Relaxed point defects in SrLu2Se4 (Pnma)

Each is one defect in a periodic cell, named by the atoms that it adds and removes. Nearby atoms may have rearranged, and its site needn't be the most stable one. Unless it was free, the lattice is the bulk crystal's, which may come from another functional.

Se in place of one Sr atom (Lu24Se49Sr11, charge +2), relaxed in r2SCAN:
84
Lattice="0 -12.1993 0 -12.4871 0 0 0 0 -14.7151" pbc="T T T"
Se -4.686 -11.186 -14.29
Se -4.627 -7.135 -14.329
Se -4.628 -3.034 -14.327
Se -1.134 -7.122 -13.66
Se -1.132 -3.043 -13.666
Se -1.152 -11.182 -13.565
Lu -7.286 -7.109 -13.286
Lu -7.285 -3.06 -13.284
Lu -7.292 -11.183 -13.23
Lu -11.743 -9.138 -13.047
Lu -11.746 -5.081 -13.046
Lu -11.743 -1.023 -13.049
Se -9.947 -11.182 -12.265
Se -9.928 -7.114 -12.285
Sr -3.24 -5.084 -12.27
Se -9.93 -3.052 -12.286
Sr -3.267 -9.15 -12.245
Sr -3.266 -1.022 -12.243
Se -6.599 -9.13 -11.565
Se -6.546 -5.083 -11.598
Se -6.596 -1.036 -11.562
Se -0.358 -9.162 -10.53
Se -0.357 -5.085 -10.541
Se -0.36 -1.009 -10.528
Se -3.707 -11.184 -9.84
Sr -9.494 -9.151 -9.808
Se -3.698 -7.109 -9.827
Sr -9.483 -5.086 -9.813
Se -3.694 -3.056 -9.822
Sr -9.492 -1.015 -9.809
Lu -5.491 -9.146 -8.993
Lu -5.497 -5.083 -8.995
Lu -5.49 -1.02 -8.988
Lu -1.088 -11.182 -8.759
Lu -1.056 -7.133 -8.801
Lu -1.047 -3.041 -8.799
Se -7.383 -11.181 -8.504
Se -7.389 -7.109 -8.511
Se -7.383 -3.054 -8.51
Se -10.915 -11.184 -7.784
Se -10.9 -7.114 -7.805
Se -10.896 -3.054 -7.804
Se -1.599 -9.145 -6.925
Se -1.583 -5.085 -6.926
Se -1.6 -1.022 -6.92
Se -5.134 -9.139 -6.268
Se -5.13 -1.033 -6.258
Se -5.14 -5.087 -6.247
Lu -11.484 -9.124 -5.987
Lu -11.479 -1.043 -5.986
Lu -11.448 -5.086 -5.938
Lu -6.942 -11.184 -5.801
Lu -7.006 -7.139 -5.773
Lu -7.008 -3.035 -5.769
Sr -3.018 -7.155 -5.02
Sr -3.02 -3.026 -5.026
Se -8.811 -9.226 -4.859
Se -8.797 -5.084 -4.912
Se -8.811 -0.948 -4.857
Se -12.457 -11.189 -4.217
Se -12.134 -7.134 -4.199
Se -12.131 -3.032 -4.201
Se -2.819 -11.233 -4.029
Se -5.512 -11.194 -3.29
Se -5.883 -7.137 -3.191
Se -5.881 -3.031 -3.191
Se -2.626 -9.287 -2.475
Sr -9.161 -7.117 -2.501
Se -2.513 -5.081 -2.482
Sr -9.165 -3.051 -2.499
Se -2.626 -0.889 -2.461
Sr -9.296 -11.183 -2.426
Lu -0.629 -7.024 -1.656
Lu -0.608 -3.163 -1.656
Lu -0.623 -11.176 -1.491
Lu -5.2 -5.084 -1.484
Lu -5.317 -9.125 -1.38
Lu -5.335 -1.045 -1.368
Se -11.348 -9.138 -1.124
Se -11.265 -5.097 -1.103
Se -11.353 -1.027 -1.126
Se -7.872 -9.188 -0.467
Se -7.802 -5.085 -0.465
Se -7.885 -0.982 -0.459

Se in place of one Sr atom (Lu24Se49Sr11, charge -2), relaxed in r2SCAN:
84
Lattice="0 -12.1993 0 -12.4871 0 0 0 0 -14.7151" pbc="T T T"
Se -4.686 -3.095 -14.265
Se -4.746 -11.24 -14.243
Se -4.748 -7.115 -14.214
Se -1.133 -11.232 -13.685
Se -1.126 -7.097 -13.622
Se -1.143 -3.085 -13.63
Lu -7.338 -11.235 -13.271
Lu -7.34 -7.128 -13.273
Lu -7.31 -3.086 -13.305
Lu -11.786 -9.186 -13.141
Lu -11.752 -5.089 -13.088
Lu -11.766 -1.032 -13.137
Se -9.979 -11.205 -12.275
Sr -3.252 -9.188 -12.308
Se -9.984 -7.144 -12.267
Sr -3.255 -5.108 -12.28
Se -9.954 -3.067 -12.272
Sr -3.239 -1.043 -12.311
Se -6.653 -9.179 -11.56
Se -6.641 -1.059 -11.551
Se -6.646 -5.1 -11.55
Se -0.38 -9.181 -10.582
Se -0.364 -5.095 -10.552
Se -0.37 -1.025 -10.575
Se -3.717 -11.209 -9.879
Se -3.704 -7.141 -9.851
Se -3.705 -3.072 -9.859
Sr -9.508 -9.174 -9.832
Sr -9.493 -5.107 -9.838
Sr -9.498 -1.04 -9.837
Lu -5.514 -9.179 -9.006
Lu -5.5 -5.102 -9.012
Lu -5.502 -1.037 -8.992
Lu -1.078 -11.206 -8.789
Lu -1.025 -7.151 -8.82
Lu -1.041 -3.041 -8.813
Se -7.386 -11.211 -8.482
Se -7.387 -7.122 -8.518
Se -7.382 -3.082 -8.512
Se -10.906 -11.207 -7.875
Se -10.882 -3.089 -7.866
Se -10.885 -7.129 -7.849
Se -1.55 -9.155 -6.991
Se -1.568 -5.085 -6.951
Se -1.546 -1.041 -6.972
Se -5.118 -9.142 -6.313
Se -5.087 -5.093 -6.278
Se -5.097 -1.053 -6.29
Lu -11.447 -9.201 -5.965
Lu -11.426 -5.096 -5.972
Lu -11.427 -1.046 -5.984
Lu -6.959 -7.151 -5.78
Lu -6.951 -3.052 -5.775
Lu -6.874 -11.201 -5.728
Sr -2.983 -7.166 -5.054
Se -8.764 -9.157 -4.976
Se -8.75 -1.06 -4.988
Se -8.772 -5.099 -4.945
Sr -2.964 -2.887 -4.912
Se -11.844 -11.261 -4.211
Se -12.072 -7.121 -4.236
Se -12.115 -3.071 -4.226
Se -2.458 -9.79 -3.611
Se -5.869 -7.163 -3.181
Se -5.898 -3.092 -3.18
Se -6.064 -11.234 -3.1
Sr -9.227 -11.218 -2.506
Sr -9.217 -7.143 -2.521
Se -2.534 -5.119 -2.521
Sr -9.232 -3.047 -2.514
Se -2.582 -1.124 -2.316
Lu -0.836 -11.179 -1.844
Lu -0.642 -7.043 -1.686
Lu -0.747 -3.048 -1.66
Lu -5.183 -5.121 -1.451
Lu -5.368 -9.215 -1.426
Se -2.637 -8.918 -1.411
Lu -5.229 -1.05 -1.448
Se -11.372 -9.163 -1.18
Se -11.371 -1.029 -1.159
Se -11.3 -5.063 -1.111
Se -7.827 -5.116 -0.482
Se -7.922 -9.163 -0.403
Se -7.871 -1.068 -0.434

Se in place of one Sr atom (Lu24Se49Sr11, charge -4), relaxed in r2SCAN:
84
Lattice="0 -12.1993 0 -12.4871 0 0 0 0 -14.7151" pbc="T T T"
Se -4.696 -11.204 -14.292
Se -4.696 -7.079 -14.271
Se -4.648 -3.021 -14.327
Se -1.125 -11.198 -13.677
Se -1.074 -3.094 -13.569
Se -1.028 -7.024 -13.501
Lu -7.304 -11.189 -13.374
Lu -7.229 -3.026 -13.366
Lu -7.265 -7.107 -13.326
Lu -11.745 -9.155 -13.109
Lu -11.743 -1.007 -13.129
Lu -11.68 -5.057 -13.018
Sr -3.22 -9.134 -12.431
Sr -3.237 -1.02 -12.374
Se -9.944 -11.183 -12.27
Sr -3.268 -5.066 -12.343
Se -9.89 -3.018 -12.256
Se -9.91 -7.125 -12.238
Se -6.611 -9.161 -11.597
Se -6.613 -5.057 -11.58
Se -6.602 -1.002 -11.592
Se -0.349 -1.018 -10.555
Se -0.356 -9.163 -10.546
Se -0.306 -5.072 -10.492
Se -3.702 -11.181 -9.912
Se -3.696 -7.113 -9.9
Se -3.691 -3.046 -9.877
Sr -9.495 -9.154 -9.825
Sr -9.483 -5.077 -9.822
Sr -9.494 -1.016 -9.827
Lu -5.5 -9.153 -9.054
Lu -5.492 -5.079 -9.038
Lu -5.502 -1.008 -9.028
Lu -1.084 -11.201 -8.785
Lu -1.06 -7.116 -8.783
Lu -1.041 -3.048 -8.776
Se -7.387 -3.054 -8.55
Se -7.393 -11.181 -8.52
Se -7.384 -7.102 -8.546
Se -10.918 -11.195 -7.854
Se -10.902 -7.112 -7.844
Se -10.889 -3.062 -7.827
Se -1.575 -9.148 -6.994
Se -1.594 -1.04 -6.967
Se -1.579 -5.089 -6.912
Se -5.152 -9.152 -6.354
Se -5.087 -5.08 -6.316
Se -5.131 -1.029 -6.32
Lu -11.471 -9.169 -5.97
Lu -11.45 -5.101 -5.951
Lu -11.495 -1.011 -5.956
Lu -6.927 -7.119 -5.794
Lu -6.944 -3.047 -5.802
Lu -6.934 -11.193 -5.718
Se -8.822 -9.095 -5.065
Se -8.833 -1.068 -5.047
Se -8.768 -5.093 -4.939
Sr -2.954 -2.942 -4.853
Sr -2.949 -7.872 -4.533
Se -12.127 -11.174 -4.22
Se -12.097 -7.148 -4.19
Se -12.062 -3.07 -4.205
Se -3.568 -10.975 -3.388
Se -5.826 -7.133 -3.216
Se -5.842 -3.03 -3.229
Se -6.683 -11.134 -3.047
Sr -9.548 -11.189 -2.476
Sr -9.142 -7.173 -2.509
Se -2.434 -5.132 -2.495
Sr -9.143 -3 -2.504
Se -2.445 -1.441 -2.101
Lu -1.188 -11.155 -1.884
Lu -5.074 -0.753 -1.779
Lu -5.127 -9.32 -1.634
Se -2.452 -8.702 -1.568
Lu -0.563 -3.169 -1.593
Lu -0.525 -6.99 -1.548
Lu -5.078 -5.063 -1.473
Se -11.36 -9.158 -1.118
Se -11.371 -1.026 -1.129
Se -11.108 -5.074 -1.02
Se -7.729 -5.077 -0.526
Se -7.781 -1.033 -0.489
Se -7.813 -9.111 -0.442

Se in place of one Sr atom (Lu24Se49Sr11, charge -1, atomic moments summing to 0.7 μB), loosely relaxed in r2SCAN:
84
Lattice="0 -12.1993 0 -12.4871 0 0 0 0 -14.7151" pbc="T T T"
Se -4.73 -11.219 -14.253
Se -4.703 -7.145 -14.254
Se -4.68 -3.092 -14.267
Se -1.137 -11.224 -13.659
Se -1.138 -7.117 -13.649
Se -1.135 -3.086 -13.621
Lu -7.332 -11.233 -13.258
Lu -7.324 -7.122 -13.272
Lu -7.301 -3.085 -13.308
Lu -11.765 -9.185 -13.139
Lu -11.746 -5.086 -13.071
Lu -11.761 -1.036 -13.118
Se -9.973 -11.208 -12.273
Sr -3.249 -9.189 -12.284
Se -9.969 -7.139 -12.272
Sr -3.256 -5.107 -12.278
Se -9.946 -3.067 -12.275
Sr -3.245 -1.046 -12.297
Se -6.641 -9.17 -11.561
Se -6.619 -5.101 -11.558
Se -6.635 -1.06 -11.554
Se -0.375 -9.179 -10.585
Se -0.364 -5.088 -10.552
Se -0.367 -1.028 -10.569
Se -3.716 -11.21 -9.87
Se -3.706 -7.133 -9.851
Sr -9.503 -9.173 -9.839
Sr -9.488 -5.1 -9.835
Se -3.704 -3.075 -9.848
Sr -9.498 -1.038 -9.832
Lu -5.506 -9.173 -9.007
Lu -5.5 -5.101 -8.999
Lu -5.501 -1.038 -8.992
Lu -1.081 -11.204 -8.794
Lu -1.04 -7.142 -8.833
Lu -1.051 -3.038 -8.802
Se -7.382 -11.203 -8.484
Se -7.387 -7.125 -8.517
Se -7.39 -3.08 -8.512
Se -10.906 -11.207 -7.866
Se -10.89 -7.114 -7.852
Se -10.892 -3.081 -7.846
Se -1.547 -9.147 -7.013
Se -1.574 -1.03 -6.963
Se -1.585 -5.089 -6.946
Se -5.116 -9.139 -6.305
Se -5.104 -5.086 -6.259
Se -5.121 -1.055 -6.283
Lu -11.436 -9.167 -6.012
Lu -11.452 -5.093 -5.964
Lu -11.469 -1.048 -5.995
Lu -6.966 -7.142 -5.779
Lu -6.982 -3.047 -5.771
Lu -6.887 -11.193 -5.739
Se -8.774 -9.16 -4.956
Sr -2.975 -7.188 -5.015
Se -8.791 -1.012 -4.952
Se -8.794 -5.105 -4.931
Sr -2.978 -2.9 -4.913
Se -11.956 -11.197 -4.209
Se -12.141 -7.153 -4.234
Se -12.112 -3.059 -4.215
Se -2.507 -10.033 -3.77
Se -5.86 -7.168 -3.184
Se -5.902 -3.085 -3.185
Se -5.97 -11.203 -3.117
Sr -9.224 -11.196 -2.489
Sr -9.207 -7.14 -2.51
Se -2.521 -5.11 -2.502
Sr -9.205 -3.041 -2.507
Se -2.569 -1.149 -2.298
Lu -0.812 -11.259 -1.762
Se -2.599 -8.969 -1.666
Lu -0.591 -6.976 -1.652
Lu -0.733 -3.056 -1.649
Lu -5.18 -5.113 -1.458
Lu -5.411 -9.195 -1.385
Lu -5.219 -1.053 -1.442
Se -11.383 -9.162 -1.181
Se -11.259 -5.041 -1.097
Se -11.349 -1.027 -1.148
Se -7.811 -5.117 -0.479
Se -7.947 -9.162 -0.392
Se -7.852 -1.05 -0.444

Se in place of one Sr atom (Lu24Se49Sr11, charge -3, atomic moments summing to 0.6 μB), relaxed in r2SCAN:
84
Lattice="0 -12.1993 0 -12.4871 0 0 0 0 -14.7151" pbc="T T T"
Se -4.694 -11.251 -14.311
Se -4.683 -3.09 -14.265
Se -4.716 -7.112 -14.241
Se -1.123 -11.193 -13.692
Se -1.114 -3.066 -13.601
Se -1.042 -7.029 -13.536
Lu -7.301 -11.205 -13.337
Lu -7.294 -7.149 -13.326
Lu -7.291 -3.088 -13.29
Lu -11.748 -9.159 -13.133
Lu -11.751 -0.994 -13.142
Lu -11.704 -5.048 -13.041
Sr -3.224 -9.162 -12.405
Se -9.947 -11.186 -12.283
Se -9.934 -7.128 -12.266
Sr -3.25 -5.102 -12.298
Sr -3.223 -1.027 -12.329
Se -9.928 -3.028 -12.238
Se -6.626 -9.184 -11.591
Se -6.635 -5.115 -11.557
Se -6.61 -1.032 -11.576
Se -0.358 -9.169 -10.569
Se -0.36 -1.016 -10.567
Se -0.333 -5.076 -10.515
Se -3.709 -11.195 -9.903
Se -3.698 -7.139 -9.881
Se -3.699 -3.068 -9.863
Sr -9.504 -9.163 -9.837
Sr -9.491 -5.096 -9.823
Sr -9.499 -1.023 -9.826
Lu -5.509 -9.172 -9.039
Lu -5.494 -5.108 -9.021
Lu -5.499 -1.027 -9.01
Lu -1.085 -11.192 -8.786
Lu -1.046 -7.138 -8.798
Lu -1.043 -3.041 -8.787
Se -7.39 -11.207 -8.508
Se -7.39 -7.123 -8.531
Se -7.381 -3.079 -8.53
Se -10.914 -11.195 -7.864
Se -10.893 -7.12 -7.839
Se -10.891 -3.072 -7.838
Se -1.559 -9.143 -6.997
Se -1.581 -1.035 -6.97
Se -1.589 -5.099 -6.922
Se -5.15 -9.158 -6.348
Se -5.087 -5.112 -6.29
Se -5.118 -1.069 -6.3
Lu -11.466 -9.182 -5.968
Lu -11.455 -5.096 -5.96
Lu -11.476 -1.017 -5.967
Lu -6.947 -7.156 -5.788
Lu -6.961 -3.072 -5.785
Lu -6.908 -11.216 -5.734
Se -8.786 -9.149 -4.99
Se -8.805 -1.075 -5.026
Se -8.79 -5.116 -4.942
Sr -2.974 -2.934 -4.898
Sr -2.948 -7.419 -4.77
Se -11.987 -11.198 -4.208
Se -12.123 -7.142 -4.202
Se -12.11 -3.062 -4.217
Se -3.129 -10.249 -3.596
Se -5.848 -7.155 -3.204
Se -5.903 -3.126 -3.191
Se -6.316 -11.355 -3.09
Sr -9.34 -11.196 -2.489
Sr -9.158 -7.161 -2.495
Se -2.482 -5.08 -2.476
Sr -9.207 -3.024 -2.521
Se -2.593 -1.215 -2.275
Lu -1.037 -11.09 -1.895
Lu -5.097 -9.331 -1.657
Lu -0.521 -6.946 -1.58
Lu -0.703 -3.026 -1.635
Lu -5.252 -1.079 -1.47
Se -2.46 -8.712 -1.421
Lu -5.137 -5.142 -1.444
Se -11.4 -0.969 -1.162
Se -11.327 -9.135 -1.149
Se -11.2 -4.979 -1.058
Se -7.772 -9.171 -0.49
Se -7.787 -5.108 -0.491
Se -7.889 -1.09 -0.413

Se in place of one Lu atom (Lu23Se49Sr12, charge +1), loosely relaxed in r2SCAN:
84
Lattice="0 -12.1993 0 -12.4871 0 0 0 0 -14.7151" pbc="T T T"
Se -4.661 -7.113 -14.269
Se -4.66 -3.057 -14.269
Se -4.749 -11.183 -14.13
Se -1.161 -11.182 -13.619
Se -1.118 -7.121 -13.606
Se -1.114 -3.042 -13.606
Lu -7.305 -7.102 -13.324
Lu -7.302 -3.064 -13.321
Se -7.157 -11.183 -13.178
Lu -11.712 -9.148 -13.096
Lu -11.735 -5.083 -13.087
Lu -11.706 -1.015 -13.097
Se -9.889 -11.181 -12.26
Se -9.933 -7.113 -12.258
Sr -3.236 -5.085 -12.281
Se -9.934 -3.054 -12.26
Sr -3.183 -9.124 -12.245
Sr -3.18 -1.046 -12.248
Se -6.64 -9.225 -11.586
Se -6.598 -5.083 -11.568
Se -6.635 -0.94 -11.589
Se -0.335 -9.157 -10.536
Se -0.363 -5.083 -10.535
Se -0.332 -1.008 -10.537
Se -3.687 -11.182 -9.833
Sr -9.523 -9.156 -9.795
Se -3.708 -7.131 -9.831
Sr -9.498 -5.082 -9.809
Se -3.709 -3.034 -9.834
Sr -9.525 -1.011 -9.792
Lu -5.469 -9.179 -8.951
Lu -5.495 -5.08 -9.013
Lu -5.468 -0.979 -8.952
Lu -1.029 -11.183 -8.791
Lu -1.037 -7.117 -8.802
Lu -1.037 -3.048 -8.803
Se -7.369 -11.181 -8.458
Se -7.356 -7.147 -8.523
Se -7.358 -3.015 -8.522
Se -10.9 -11.183 -7.795
Se -10.902 -7.115 -7.802
Se -10.904 -3.052 -7.8
Se -1.591 -9.149 -6.925
Se -1.602 -5.082 -6.933
Se -1.59 -1.016 -6.925
Se -5.132 -5.084 -6.258
Se -5.112 -9.149 -6.227
Se -5.109 -1.018 -6.229
Lu -11.454 -9.15 -5.923
Lu -11.466 -5.084 -5.93
Lu -11.453 -1.015 -5.922
Lu -6.993 -11.184 -5.699
Lu -7.009 -7.117 -5.743
Lu -7.005 -3.048 -5.746
Sr -2.982 -11.182 -4.902
Se -8.797 -9.152 -4.897
Sr -2.992 -7.115 -4.918
Se -8.806 -5.082 -4.925
Sr -2.988 -3.051 -4.918
Se -8.797 -1.015 -4.898
Se -12.142 -11.183 -4.194
Se -12.149 -7.118 -4.194
Se -12.148 -3.048 -4.196
Se -5.933 -7.122 -3.163
Se -5.933 -3.048 -3.161
Se -5.88 -11.185 -3.144
Sr -9.275 -7.114 -2.477
Se -2.558 -5.084 -2.466
Sr -9.263 -3.052 -2.477
Sr -9.223 -11.182 -2.419
Se -2.565 -9.16 -2.425
Se -2.566 -1.008 -2.425
Lu -0.735 -11.186 -1.647
Lu -0.75 -7.119 -1.635
Lu -0.747 -3.052 -1.636
Lu -5.223 -9.118 -1.44
Lu -5.198 -5.084 -1.44
Lu -5.222 -1.049 -1.439
Se -11.343 -9.149 -1.125
Se -11.359 -5.085 -1.122
Se -11.34 -1.019 -1.126
Se -7.844 -5.083 -0.464
Se -7.797 -9.211 -0.368
Se -7.798 -0.955 -0.367

Se in place of one Lu atom (Lu23Se49Sr12, charge -1), loosely relaxed in r2SCAN:
84
Lattice="0 -12.1993 0 -12.4871 0 0 0 0 -14.7151" pbc="T T T"
Se -4.651 -7.12 -14.276
Se -4.644 -3.04 -14.301
Se -4.646 -11.176 -14.244
Se -1.114 -11.174 -13.587
Se -1.118 -7.116 -13.575
Se -1.12 -3.047 -13.563
Lu -7.273 -11.17 -13.29
Lu -7.252 -7.141 -13.264
Lu -7.255 -3.07 -13.318
Lu -11.721 -9.147 -13.082
Lu -11.726 -1.008 -13.072
Lu -11.732 -5.083 -13.049
Sr -3.248 -9.147 -12.287
Sr -3.266 -5.082 -12.315
Se -9.916 -3.047 -12.259
Sr -3.229 -1.01 -12.321
Se -9.923 -11.181 -12.232
Se -9.921 -7.114 -12.242
Se -6.577 -5.085 -11.559
Se -6.559 -1.043 -11.617
Se -6.575 -9.168 -11.508
Se -0.31 -9.157 -10.503
Se -0.323 -5.076 -10.499
Se -0.322 -1.007 -10.497
Se -3.641 -7.072 -9.861
Se -3.667 -3.061 -9.866
Se -3.639 -11.178 -9.838
Sr -9.511 -9.124 -9.78
Sr -9.472 -5.078 -9.794
Sr -9.499 -1.031 -9.796
Lu -5.452 -1.048 -9.131
Lu -5.482 -5.089 -8.982
Lu -5.366 -9.056 -8.924
Lu -1.013 -11.171 -8.755
Se -7.262 -11.128 -8.753
Lu -1.01 -7.124 -8.766
Lu -1.04 -3.048 -8.784
Se -7.356 -7.106 -8.483
Se -7.355 -3.063 -8.539
Se -10.885 -7.094 -7.788
Se -10.913 -3.024 -7.765
Se -10.843 -11.224 -7.736
Se -1.539 -9.148 -6.913
Se -1.6 -5.073 -6.924
Se -1.714 -1.023 -6.89
Se -7.405 -12.155 -6.457
Se -5.044 -9.035 -6.267
Se -5.151 -0.867 -6.348
Se -5.161 -5.003 -6.24
Lu -11.379 -9.125 -5.861
Lu -11.449 -5.081 -5.902
Lu -11.53 -1.03 -5.856
Lu -7.118 -3.009 -5.753
Lu -6.99 -7.195 -5.709
Sr -3.129 -11.081 -4.865
Sr -3.031 -7.099 -4.928
Se -8.806 -5.072 -4.897
Se -8.851 -9.031 -4.838
Sr -3.005 -3.093 -4.832
Se -9.007 -1.22 -4.615
Se -12.179 -11.162 -4.185
Se -12.209 -7.085 -4.186
Se -12.234 -3.083 -4.173
Se -5.87 -11.169 -3.18
Se -5.878 -7.098 -3.156
Se -5.883 -3.026 -3.209
Sr -9.071 -11.14 -2.582
Sr -9.26 -7.117 -2.469
Se -2.545 -9.137 -2.42
Se -2.555 -5.079 -2.409
Se -2.547 -1.005 -2.444
Sr -9.265 -3.109 -2.312
Lu -0.728 -11.181 -1.632
Lu -0.753 -7.128 -1.621
Lu -0.759 -3.031 -1.595
Lu -5.22 -9.192 -1.466
Lu -5.224 -0.951 -1.485
Lu -5.21 -5.07 -1.449
Se -11.343 -9.148 -1.109
Se -11.373 -5.089 -1.08
Se -11.353 -1.014 -1.096
Se -7.832 -9.143 -0.421
Se -7.821 -5.114 -0.427
Se -7.831 -1.009 -0.429

Se in place of one Lu atom (Lu23Se49Sr12, charge -3), relaxed in r2SCAN:
84
Lattice="0 -12.1993 0 -12.4871 0 0 0 0 -14.7151" pbc="T T T"
Se -4.636 -7.139 -14.26
Se -4.629 -3.052 -14.265
Se -4.639 -11.184 -14.223
Se -1.119 -11.175 -13.661
Se -1.13 -7.107 -13.614
Se -1.121 -3.043 -13.627
Lu -7.262 -11.199 -13.26
Lu -7.227 -3.054 -13.255
Lu -7.236 -7.155 -13.237
Lu -11.747 -9.149 -13.094
Lu -11.749 -5.07 -13.063
Lu -11.742 -1.005 -13.09
Se -9.936 -11.176 -12.26
Sr -3.252 -9.152 -12.252
Se -9.931 -7.11 -12.266
Sr -3.253 -5.089 -12.266
Se -9.921 -3.044 -12.268
Sr -3.244 -1.019 -12.269
Se -6.539 -1.041 -11.555
Se -6.575 -9.171 -11.506
Se -6.563 -5.1 -11.531
Se -0.407 -9.117 -10.575
Se -0.359 -5.055 -10.53
Se -0.374 -0.988 -10.55
Se -3.714 -11.179 -9.817
Sr -9.458 -9.12 -9.818
Se -3.691 -7.122 -9.823
Sr -9.446 -5.073 -9.806
Se -3.663 -3.059 -9.847
Sr -9.447 -0.997 -9.748
Lu -5.481 -9.143 -8.874
Lu -5.454 -5.088 -8.918
Lu -5.468 -1.042 -8.937
Lu -1.078 -11.149 -8.785
Lu -1.036 -7.106 -8.787
Lu -1.026 -2.994 -8.767
Se -7.386 -11.213 -8.639
Se -7.371 -7.104 -8.468
Se -7.335 -3.102 -8.529
Se -10.977 -11.021 -7.942
Se -10.902 -7.058 -7.831
Se -10.87 -3.054 -7.837
Se -1.567 -9.116 -6.912
Se -1.579 -5.062 -6.946
Se -1.408 -0.959 -6.901
Se -8.25 -0.169 -6.437
Se -4.863 -1.183 -6.328
Se -5.093 -9.042 -6.235
Se -5.169 -5.035 -6.195
Lu -11.143 -0.896 -6.015
Lu -11.38 -9.081 -5.91
Lu -11.411 -5.027 -5.887
Lu -7.011 -7.144 -5.691
Lu -7.045 -2.755 -5.741
Sr -3.235 -11.174 -4.977
Sr -3.054 -7.098 -4.96
Se -8.781 -5.023 -4.884
Sr -2.955 -3.054 -4.943
Se -8.867 -8.982 -4.829
Se -9.016 -1.335 -4.327
Se -12.043 -11.156 -4.233
Se -12.213 -7.059 -4.209
Se -12.219 -2.998 -4.249
Se -5.885 -11.193 -3.164
Se -5.878 -7.112 -3.124
Se -5.867 -3.054 -3.147
Sr -9.068 -11.103 -2.575
Se -2.536 -9.164 -2.475
Sr -9.247 -7.101 -2.483
Se -2.535 -0.994 -2.455
Se -2.544 -5.081 -2.43
Sr -9.221 -3.195 -2.184
Lu -0.686 -11.186 -1.724
Lu -0.763 -7.139 -1.66
Lu -0.722 -3.024 -1.697
Lu -5.202 -9.216 -1.463
Lu -5.208 -0.973 -1.469
Lu -5.183 -5.075 -1.435
Se -11.334 -9.133 -1.122
Se -11.372 -5.11 -1.097
Se -11.325 -1.014 -1.11
Se -7.812 -9.151 -0.403
Se -7.785 -5.137 -0.369
Se -7.811 -1.021 -0.391

Se in place of one Lu atom (Lu23Se49Sr12, charge -2, atomic moments summing to 0.7 μB), loosely relaxed in r2SCAN:
84
Lattice="0 -12.1993 0 -12.4871 0 0 0 0 -14.7151" pbc="T T T"
Se -4.637 -7.126 -14.282
Se -4.635 -3.042 -14.293
Se -4.633 -11.183 -14.243
Se -1.107 -11.176 -13.608
Se -1.117 -7.114 -13.583
Se -1.115 -3.042 -13.579
Lu -7.252 -11.183 -13.271
Lu -7.238 -7.141 -13.269
Lu -7.234 -3.059 -13.278
Lu -11.72 -9.149 -13.085
Lu -11.731 -5.077 -13.054
Lu -11.713 -1.006 -13.072
Sr -3.249 -9.152 -12.277
Se -9.915 -7.112 -12.253
Sr -3.258 -5.083 -12.297
Se -9.911 -3.047 -12.25
Sr -3.238 -1.013 -12.287
Se -9.914 -11.178 -12.238
Se -6.553 -5.101 -11.551
Se -6.518 -1.042 -11.587
Se -6.548 -9.153 -11.525
Se -0.323 -9.139 -10.52
Se -0.323 -5.072 -10.507
Se -0.324 -0.997 -10.515
Se -3.645 -7.1 -9.85
Se -3.653 -11.179 -9.822
Sr -9.489 -9.127 -9.791
Sr -9.455 -5.081 -9.797
Se -3.653 -3.061 -9.848
Sr -9.442 -1.015 -9.739
Lu -5.453 -5.099 -8.956
Lu -5.448 -1.044 -9.008
Lu -5.401 -9.092 -8.909
Se -7.292 -11.154 -8.77
Lu -1.025 -11.161 -8.768
Lu -1.012 -7.115 -8.763
Lu -1.02 -3.029 -8.783
Se -7.335 -3.106 -8.557
Se -7.357 -7.11 -8.486
Se -10.883 -11.155 -7.78
Se -10.884 -7.082 -7.792
Se -10.879 -3.029 -7.779
Se -1.549 -9.139 -6.91
Se -1.591 -5.065 -6.933
Se -1.591 -0.999 -6.914
Se -7.868 -12.189 -6.542
Se -5.07 -9.04 -6.256
Se -5.015 -1.076 -6.311
Se -5.176 -5.021 -6.22
Lu -11.384 -9.105 -5.863
Lu -11.429 -5.061 -5.893
Lu -11.454 -1.009 -5.888
Lu -7.089 -2.882 -5.774
Lu -7.005 -7.174 -5.705
Sr -3.216 -11.139 -4.926
Sr -3.044 -7.097 -4.942
Se -8.795 -5.047 -4.894
Sr -3.027 -3.058 -4.898
Se -8.867 -8.997 -4.815
Se -9.024 -1.243 -4.536
Se -12.141 -11.159 -4.196
Se -12.218 -7.067 -4.19
Se -12.254 -3.06 -4.199
Se -5.893 -11.178 -3.178
Se -5.904 -3.04 -3.177
Se -5.886 -7.107 -3.143
Sr -9.076 -11.126 -2.577
Se -2.547 -9.15 -2.45
Sr -9.256 -7.101 -2.464
Se -2.549 -0.999 -2.45
Se -2.557 -5.077 -2.422
Sr -9.243 -3.129 -2.287
Lu -0.723 -11.183 -1.665
Lu -0.765 -7.13 -1.631
Lu -0.76 -3.026 -1.628
Lu -5.217 -9.206 -1.468
Lu -5.225 -0.96 -1.485
Lu -5.205 -5.07 -1.448
Se -11.346 -9.141 -1.113
Se -11.378 -5.088 -1.089
Se -11.347 -1.014 -1.103
Se -7.825 -9.149 -0.414
Se -7.812 -5.108 -0.405
Se -7.825 -1.015 -0.406
